Relaxed structures: Pnma MoO3(100) on I4/m Ga2Te5(101)

6 cells of MoO3(100) on 2 of Ga2Te5(101), with [001] along [010]; the film is strained by +2.7% and −4.6% in the plane and +2.4% along its normal. The learned potential PET-MAD placed the film on the substrate, for up to three pairs of terminations. DFT then relaxed up to 6 Å on each side of the interface, with the rest of the substrate held and the rest of the film rigid, and the same atoms of each slab alone.

The strained slab of Pnma MoO3(100) alone (36 Mo and 108 O atoms), relaxed in r2SCAN+rVV10:
144
Lattice="-4.8492 6.383 0 -8.4019 -6.383 0 0 0 33.6" pbc="T T F"
O -6.705 -4.248 6.636
O -3.904 -2.121 6.636
O -9.132 -1.057 6.636
O -1.104 0.007 6.636
O -6.331 1.071 6.636
O -3.531 3.198 6.636
Mo -6.585 -4.407 8.291
Mo -3.784 -2.28 8.291
Mo -9.011 -1.217 8.292
Mo -0.983 -0.152 8.291
Mo -6.21 0.911 8.292
Mo -3.41 3.038 8.292
O -7.966 -2.591 8.49
O -5.165 -0.463 8.49
O -10.389 0.602 8.489
O -2.365 1.665 8.49
O -7.589 2.73 8.489
O -4.788 4.858 8.489
O -8.218 -5.163 8.908
O -5.418 -3.036 8.908
O -10.644 -1.974 8.908
O -2.617 -0.908 8.908
O -7.844 0.155 8.908
O -5.043 2.282 8.909
O -6.777 -4.154 10.732
O -3.976 -2.026 10.732
O -9.201 -0.962 10.732
O -1.175 0.102 10.732
O -6.4 1.165 10.732
O -3.6 3.293 10.732
O -9.456 -3.535 11.133
O -6.655 -1.407 11.133
O -11.881 -0.343 11.133
O -3.855 0.72 11.133
O -9.08 1.784 11.133
O -6.279 3.912 11.133
Mo -8.415 -4.904 11.342
Mo -5.614 -2.776 11.342
Mo -10.839 -1.712 11.342
Mo -2.814 -0.649 11.342
Mo -8.039 0.415 11.342
Mo -5.238 2.543 11.342
O -8.296 -5.059 13.002
O -5.496 -2.932 13.002
O -10.721 -1.868 13.002
O -2.695 -0.804 13.002
O -7.92 0.26 13.002
O -5.119 2.387 13.002
O -8.109 -2.403 13.611
O -5.308 -0.275 13.611
O -10.534 0.789 13.611
O -2.508 1.853 13.611
O -7.733 2.917 13.611
O -4.932 5.044 13.611
Mo -8.22 -2.239 15.275
Mo -5.419 -0.112 15.275
Mo -10.645 0.952 15.275
Mo -2.619 2.016 15.275
Mo -7.844 3.08 15.275
Mo -5.043 5.207 15.275
O -6.82 -4.046 15.483
O -4.019 -1.919 15.483
O -9.244 -0.855 15.483
O -1.219 0.209 15.483
O -6.444 1.273 15.483
O -3.643 3.4 15.483
O -9.379 -3.614 15.88
O -6.579 -1.486 15.88
O -11.804 -0.422 15.88
O -3.778 0.642 15.88
O -9.003 1.705 15.88
O -6.203 3.833 15.88
O -8.02 -2.496 17.683
O -5.22 -0.368 17.683
O -10.445 0.696 17.683
O -2.419 1.76 17.683
O -7.644 2.823 17.683
O -4.844 4.951 17.683
O -8.154 -5.252 18.08
O -5.353 -3.125 18.08
O -10.579 -2.061 18.08
O -2.553 -0.997 18.08
O -7.778 0.067 18.08
O -4.977 2.195 18.08
Mo -9.181 -3.871 18.288
Mo -6.381 -1.743 18.288
Mo -11.606 -0.68 18.288
Mo -3.58 0.384 18.288
Mo -8.805 1.448 18.288
Mo -6.005 3.576 18.288
O -9.296 -3.709 19.952
O -6.496 -1.581 19.952
O -11.721 -0.518 19.952
O -3.695 0.546 19.952
O -8.92 1.61 19.952
O -6.12 3.738 19.952
O -6.683 -4.243 20.6
O -3.882 -2.115 20.6
O -9.107 -1.051 20.6
O -1.081 0.013 20.6
O -6.306 1.076 20.6
O -3.506 3.204 20.6
Mo -6.577 -4.388 22.263
Mo -3.776 -2.26 22.263
Mo -9.002 -1.197 22.263
Mo -0.976 -0.133 22.263
Mo -6.201 0.931 22.263
Mo -3.4 3.059 22.263
O -7.964 -2.564 22.482
O -5.164 -0.436 22.482
O -10.389 0.627 22.482
O -2.363 1.691 22.482
O -7.588 2.755 22.482
O -4.788 4.883 22.482
O -8.213 -5.142 22.876
O -5.412 -3.014 22.876
O -10.638 -1.95 22.876
O -2.612 -0.887 22.876
O -7.837 0.177 22.876
O -5.036 2.305 22.876
O -6.766 -4.143 24.751
O -3.965 -2.015 24.751
O -9.191 -0.951 24.751
O -1.165 0.113 24.751
O -6.39 1.177 24.751
O -3.589 3.304 24.751
O -9.442 -3.527 25.17
O -6.642 -1.399 25.17
O -11.867 -0.336 25.17
O -3.841 0.728 25.17
O -9.066 1.792 25.17
O -6.266 3.92 25.17
Mo -8.4 -4.901 25.371
Mo -5.599 -2.773 25.371
Mo -10.825 -1.71 25.371
Mo -2.799 -0.646 25.371
Mo -8.024 0.418 25.371
Mo -5.223 2.546 25.371
O -8.278 -5.057 27.025
O -5.478 -2.93 27.025
O -10.703 -1.866 27.025
O -2.677 -0.802 27.025
O -7.902 0.262 27.025
O -5.102 2.389 27.025
